Relaxed structures from a DFT study of pyridine adsorbed on W(110), with half a layer of O in threefold hollows (2×1)

They can include metastable forms and reference structures, such as a clean host or a free molecule. Learned potentials proposed many of the starting structures, and made any amorphous part.

A slab (C5H5NO8W64), relaxed in r2SCAN+rVV10 with the first 32 atoms held:
83
Lattice="10.9511 0 0 -3.6504 10.3248 0 0 0 29" pbc="T T F"
W 0.913 1.291 5
W 3.65 1.291 5
W 6.388 1.291 5
W 9.126 1.291 5
W 0 3.872 5
W 2.738 3.872 5
W 5.476 3.872 5
W 8.213 3.872 5
W -0.913 6.453 5
W 1.825 6.453 5
W 4.563 6.453 5
W 7.301 6.453 5
W -1.825 9.034 5
W 0.913 9.034 5
W 3.65 9.034 5
W 6.388 9.034 5
W 0 0 7.235
W 2.738 0 7.235
W 5.476 0 7.235
W 8.213 0 7.235
W -0.913 2.581 7.235
W 1.825 2.581 7.235
W 4.563 2.581 7.235
W 7.301 2.581 7.235
W -1.825 5.162 7.235
W 0.913 5.162 7.235
W 3.65 5.162 7.235
W 6.388 5.162 7.235
W -2.738 7.744 7.235
W 0 7.744 7.235
W 2.738 7.744 7.235
W 5.476 7.744 7.235
W 0.91 1.304 9.504
W 3.634 1.304 9.456
W 6.381 1.299 9.494
W 9.127 1.291 9.475
W -0.007 3.885 9.493
W 2.724 3.894 9.452
W 5.466 3.88 9.497
W 8.195 3.881 9.454
W -0.926 6.463 9.5
W 1.804 6.468 9.461
W 4.552 6.462 9.492
W 7.283 6.46 9.455
W 0.892 9.044 9.459
W 3.641 9.043 9.497
W -1.848 9.058 9.508
W 6.377 9.052 9.474
W 9.941 2.672 11.632
W 8.106 7.819 11.648
W 5.359 0.086 11.656
W 1.843 2.56 11.694
W 7.319 2.551 11.711
W 4.473 2.666 11.655
W 0.923 5.142 11.714
W 6.406 5.13 11.711
W 3.548 5.248 11.657
W 9.028 5.238 11.668
W 0.003 7.718 11.718
W 5.47 7.704 11.69
W 2.626 7.821 11.666
W -0.906 10.302 11.71
W 4.55 10.287 11.702
W 10.823 0.021 11.838
O 6.816 0.895 12.857
O 1.445 0.978 12.892
O 0.435 3.485 12.854
O 5.9 3.482 12.859
O -0.503 6.064 12.866
O 4.989 6.056 12.857
O -1.408 8.644 12.868
O 4.071 8.636 12.86
H 6.547 8.106 14.149
N 6.675 10.17 14.077
H -0.441 1.9 14.284
C 6.44 9.017 14.728
C 10.258 0.983 14.8
C 9.901 1.005 16.134
C 6.085 8.957 16.062
H 5.901 7.99 16.512
H 9.849 1.956 16.647
C 5.971 10.135 16.783
H 5.682 10.123 17.826

A slab (C5H5NO8W64), relaxed in r2SCAN+rVV10 with the first 32 atoms held:
83
Lattice="10.9511 0 0 -3.6504 10.3248 0 0 0 29" pbc="T T F"
W 0.913 1.291 5
W 3.65 1.291 5
W 6.388 1.291 5
W 9.126 1.291 5
W 0 3.872 5
W 2.738 3.872 5
W 5.476 3.872 5
W 8.213 3.872 5
W -0.913 6.453 5
W 1.825 6.453 5
W 4.563 6.453 5
W 7.301 6.453 5
W -1.825 9.034 5
W 0.913 9.034 5
W 3.65 9.034 5
W 6.388 9.034 5
W 0 0 7.235
W 2.738 0 7.235
W 5.476 0 7.235
W 8.213 0 7.235
W -0.913 2.581 7.235
W 1.825 2.581 7.235
W 4.563 2.581 7.235
W 7.301 2.581 7.235
W -1.825 5.162 7.235
W 0.913 5.162 7.235
W 3.65 5.162 7.235
W 6.388 5.162 7.235
W -2.738 7.744 7.235
W 0 7.744 7.235
W 2.738 7.744 7.235
W 5.476 7.744 7.235
W 0.905 1.305 9.492
W 3.636 1.313 9.452
W 6.379 1.299 9.497
W 9.107 1.301 9.453
W -0.013 3.882 9.5
W 2.717 3.887 9.46
W 5.465 3.881 9.492
W 8.196 3.88 9.456
W -0.935 6.477 9.509
W 1.804 6.464 9.459
W 4.553 6.462 9.497
W 7.29 6.47 9.474
W -1.828 9.047 9.505
W 0.896 9.048 9.456
W 3.643 9.043 9.493
W 6.389 9.035 9.475
W 10.853 0.093 11.63
W 5.386 0.085 11.656
W 1.835 2.563 11.712
W 7.319 2.551 11.712
W 4.461 2.668 11.657
W 9.94 2.658 11.668
W 0.915 5.138 11.718
W 6.383 5.124 11.691
W 3.539 5.24 11.665
W 9.017 5.241 11.651
W 0.007 7.722 11.71
W 5.462 7.707 11.7
W 2.622 7.831 11.656
W -0.894 10.305 11.694
W 4.582 10.296 11.711
W 8.087 7.766 11.842
O 1.351 0.908 12.852
O 6.813 0.902 12.859
O 0.409 3.484 12.866
O 5.901 3.477 12.858
O -0.496 6.065 12.869
O 4.982 6.055 12.859
O 4.08 8.639 12.857
O -1.292 8.721 12.894
N 7.553 7.64 14.074
H 7.386 5.582 14.185
H -3.166 9.695 14.248
C 7.28 6.505 14.743
C 7.492 8.794 14.771
C 6.883 6.484 16.067
C 7.093 8.854 16.092
H 6.668 5.532 16.533
H 7.046 9.818 16.581
C 6.766 7.68 16.756
H 6.441 7.698 17.789

A slab (C5H5NO8W64), relaxed in r2SCAN+rVV10 with the first 32 atoms held:
83
Lattice="10.9511 0 0 -3.6504 10.3248 0 0 0 29" pbc="T T F"
W 0.913 1.291 5
W 3.65 1.291 5
W 6.388 1.291 5
W 9.126 1.291 5
W 0 3.872 5
W 2.738 3.872 5
W 5.476 3.872 5
W 8.213 3.872 5
W -0.913 6.453 5
W 1.825 6.453 5
W 4.563 6.453 5
W 7.301 6.453 5
W -1.825 9.034 5
W 0.913 9.034 5
W 3.65 9.034 5
W 6.388 9.034 5
W 0 0 7.235
W 2.738 0 7.235
W 5.476 0 7.235
W 8.213 0 7.235
W -0.913 2.581 7.235
W 1.825 2.581 7.235
W 4.563 2.581 7.235
W 7.301 2.581 7.235
W -1.825 5.162 7.235
W 0.913 5.162 7.235
W 3.65 5.162 7.235
W 6.388 5.162 7.235
W -2.738 7.744 7.235
W 0 7.744 7.235
W 2.738 7.744 7.235
W 5.476 7.744 7.235
W 0.902 1.3 9.492
W 3.633 1.298 9.456
W 6.375 1.301 9.5
W 9.105 1.306 9.461
W -0.01 3.881 9.497
W 2.727 3.889 9.474
W 5.453 3.895 9.509
W 8.193 3.882 9.459
W -0.919 6.462 9.493
W 1.826 6.454 9.475
W 4.56 6.466 9.504
W 7.284 6.467 9.456
W -1.834 9.043 9.497
W 0.894 9.044 9.454
W 3.643 9.048 9.493
W 6.374 9.057 9.452
W 4.455 2.659 11.65
W 2.64 7.836 11.631
W 5.378 0.076 11.668
W 10.849 0.087 11.657
W 1.82 2.543 11.691
W 7.304 2.556 11.718
W 9.927 2.659 11.666
W 0.9 5.125 11.701
W 6.396 5.141 11.709
W 9.01 5.249 11.656
W 0.019 7.714 11.711
W 5.495 7.724 11.693
W 8.124 7.829 11.655
W -0.895 10.294 11.712
W 4.573 10.306 11.713
W 3.523 5.186 11.841
O 1.339 0.895 12.858
O 6.798 0.902 12.866
O 0.42 3.474 12.86
O 5.893 3.483 12.868
O -0.484 6.058 12.857
O 5.099 6.141 12.892
O -1.4 8.645 12.859
O 4.088 8.65 12.852
N 3.018 5.042 14.08
H 2.846 2.983 14.171
H 3.249 7.096 14.267
C 2.77 3.9 14.746
C 2.986 6.188 14.793
C 2.439 3.86 16.087
C 2.655 6.23 16.133
H 2.245 2.902 16.55
H 2.634 7.187 16.637
C 2.364 5.047 16.798
H 2.096 5.051 17.847

A slab (C5H5NO8W64), relaxed in r2SCAN+rVV10 with the first 32 atoms held:
83
Lattice="10.9511 0 0 -3.6504 10.3248 0 0 0 29" pbc="T T F"
W 0.913 1.291 5
W 3.65 1.291 5
W 6.388 1.291 5
W 9.126 1.291 5
W 0 3.872 5
W 2.738 3.872 5
W 5.476 3.872 5
W 8.213 3.872 5
W -0.913 6.453 5
W 1.825 6.453 5
W 4.563 6.453 5
W 7.301 6.453 5
W -1.825 9.034 5
W 0.913 9.034 5
W 3.65 9.034 5
W 6.388 9.034 5
W 0 0 7.235
W 2.738 0 7.235
W 5.476 0 7.235
W 8.213 0 7.235
W -0.913 2.581 7.235
W 1.825 2.581 7.235
W 4.563 2.581 7.235
W 7.301 2.581 7.235
W -1.825 5.162 7.235
W 0.913 5.162 7.235
W 3.65 5.162 7.235
W 6.388 5.162 7.235
W -2.738 7.744 7.235
W 0 7.744 7.235
W 2.738 7.744 7.235
W 5.476 7.744 7.235
W 9.11 1.308 9.447
W 8.187 3.879 9.446
W 0.906 1.294 9.494
W 3.636 1.298 9.457
W 6.379 1.301 9.495
W -0.023 3.866 9.471
W 2.711 3.886 9.473
W 5.452 3.89 9.503
W -0.913 6.455 9.498
W 1.818 6.456 9.494
W 4.547 6.472 9.52
W 7.284 6.465 9.453
W -1.824 9.038 9.498
W 0.91 9.033 9.472
W 3.66 9.056 9.481
W 6.376 9.052 9.451
W 9.939 2.679 11.633
W 9.018 5.237 11.644
W 8.119 7.833 11.647
W 5.394 0.074 11.663
W 10.864 0.084 11.656
W 1.825 2.542 11.699
W 7.309 2.564 11.709
W 4.46 2.672 11.663
W 6.386 5.145 11.706
W 0.017 7.731 11.735
W 5.497 7.734 11.705
W 2.63 7.839 11.742
W -0.883 10.298 11.717
W 4.584 10.309 11.688
W 0.897 5.125 11.753
W 3.541 5.211 11.76
O 1.342 0.894 12.853
O 6.815 0.91 12.852
O 0.416 3.417 12.878
O 5.898 3.489 12.864
O -0.569 6.054 12.856
O 5.037 6.111 12.875
O -1.406 8.657 12.863
O 4.192 8.725 12.883
N 2.151 5.686 13.413
C 1.913 7.094 13.793
H 0.858 7.259 14.071
H 2.424 3.78 14.311
C 2.662 4.83 14.408
C 2.789 7.581 14.856
H 2.778 8.645 15.058
C 3.384 5.328 15.442
C 3.545 6.738 15.599
H 3.798 4.643 16.17
H 4.185 7.124 16.383

A slab (C5H5NO8W64), relaxed in rev-vdW-DF2 with the first 32 atoms held:
83
Lattice="10.9873 0 0 -3.6624 10.3589 0 0 0 29.0957" pbc="T T F"
W 0.916 1.295 5.017
W 3.662 1.295 5.017
W 6.409 1.295 5.017
W 9.156 1.295 5.017
W 0 3.885 5.017
W 2.747 3.885 5.017
W 5.494 3.885 5.017
W 8.24 3.885 5.017
W -0.916 6.474 5.017
W 1.831 6.474 5.017
W 4.578 6.474 5.017
W 7.325 6.474 5.017
W -1.831 9.064 5.017
W 0.916 9.064 5.017
W 3.662 9.064 5.017
W 6.409 9.064 5.017
W 0 0 7.259
W 2.747 0 7.259
W 5.494 0 7.259
W 8.24 0 7.259
W -0.916 2.59 7.259
W 1.831 2.59 7.259
W 4.578 2.59 7.259
W 7.325 2.59 7.259
W -1.831 5.179 7.259
W 0.916 5.179 7.259
W 3.662 5.179 7.259
W 6.409 5.179 7.259
W -2.747 7.77 7.259
W 0 7.77 7.259
W 2.747 7.77 7.259
W 5.494 7.77 7.259
W 0.911 1.307 9.534
W 3.645 1.31 9.485
W 6.401 1.303 9.523
W 9.157 1.297 9.503
W -0.008 3.899 9.521
W 2.732 3.909 9.48
W 5.484 3.893 9.526
W 8.221 3.896 9.482
W -0.93 6.484 9.529
W 1.81 6.491 9.489
W 4.566 6.483 9.521
W 7.306 6.483 9.485
W -1.855 9.088 9.537
W 0.893 9.076 9.488
W 3.651 9.073 9.525
W 6.397 9.084 9.502
W 5.372 0.094 11.695
W 1.845 2.574 11.726
W 7.34 2.564 11.743
W 4.484 2.684 11.691
W 9.971 2.686 11.668
W 0.92 5.164 11.744
W 6.422 5.153 11.744
W 3.555 5.273 11.695
W 9.053 5.263 11.705
W -0.003 7.749 11.749
W 5.482 7.735 11.724
W 2.63 7.853 11.702
W 8.128 7.853 11.687
W -0.916 10.34 11.741
W 4.557 10.324 11.732
W 10.85 0.026 11.882
O 6.84 0.903 12.902
O 1.454 0.987 12.934
O 0.439 3.503 12.897
O 5.924 3.498 12.902
O -0.501 6.088 12.91
O 5.007 6.08 12.903
O -1.408 8.677 12.913
O 4.083 8.668 12.905
N 6.689 10.231 14.122
H 6.571 8.155 14.204
H -0.456 1.942 14.32
C 10.285 1.018 14.842
C 6.464 9.074 14.784
C 6.116 9.022 16.126
C 9.937 1.046 16.185
H 5.939 8.051 16.587
H 9.885 2.007 16.695
C 6.002 10.208 16.845
H 5.719 10.2 17.898

A slab (C5H5NO8W64), relaxed in vdW-DF2 with the first 32 atoms held:
83
Lattice="11.2424 0 0 -3.7475 10.5994 0 0 0 29.7714" pbc="T T F"
W 0.937 1.325 5.133
W 3.747 1.325 5.133
W 6.558 1.325 5.133
W 9.369 1.325 5.133
W 0 3.975 5.133
W 2.811 3.975 5.133
W 5.622 3.975 5.133
W 8.431 3.975 5.133
W -0.937 6.625 5.133
W 1.873 6.625 5.133
W 4.684 6.625 5.133
W 7.495 6.625 5.133
W -1.874 9.274 5.133
W 0.937 9.274 5.133
W 3.747 9.274 5.133
W 6.558 9.274 5.133
W 0 0 7.428
W 2.811 0 7.428
W 5.622 0 7.428
W 8.431 0 7.428
W -0.937 2.65 7.428
W 1.873 2.65 7.428
W 4.684 2.65 7.428
W 7.495 2.65 7.428
W -1.874 5.299 7.428
W 0.937 5.299 7.428
W 3.747 5.299 7.428
W 6.558 5.299 7.428
W -2.811 7.95 7.428
W 0 7.95 7.428
W 2.811 7.95 7.428
W 5.622 7.95 7.428
W 3.73 1.34 9.706
W 6.552 1.333 9.747
W 9.371 1.327 9.727
W -0.006 3.989 9.747
W 2.795 4 9.701
W 8.412 3.986 9.704
W 1.852 6.642 9.71
W 4.675 6.634 9.745
W 7.476 6.633 9.706
W 0.914 9.286 9.709
W 3.739 9.284 9.75
W 6.546 9.295 9.726
W 0.933 1.335 9.764
W 5.613 3.984 9.751
W -0.949 6.634 9.754
W -1.896 9.299 9.762
W 10.192 2.749 11.943
W 5.487 0.093 11.967
W 1.908 2.627 12.002
W 7.528 2.614 12.02
W 4.58 2.746 11.963
W 0.96 5.273 12.024
W 6.589 5.263 12.022
W 3.627 5.394 11.968
W 9.255 5.381 11.979
W 0.015 7.917 12.027
W 5.625 7.903 11.998
W 2.681 8.033 11.976
W 8.304 8.035 11.96
W -0.916 10.57 12.016
W 4.68 10.552 12.008
W 11.087 0.019 12.167
O 7.003 0.91 13.179
O 1.498 1.001 13.208
O 0.452 3.567 13.179
O 6.065 3.567 13.182
O -0.512 6.215 13.191
O 5.127 6.209 13.182
O -1.436 8.867 13.191
O 4.179 8.854 13.185
N 6.904 10.459 14.545
H 6.601 8.403 14.619
H -0.263 1.908 14.765
C 6.608 9.311 15.205
C 10.7 1.003 15.282
C 10.42 1.034 16.646
C 6.324 9.265 16.567
H 6.09 8.313 17.023
H 10.464 1.979 17.169
C 6.345 10.448 17.306
H 6.12 10.445 18.364
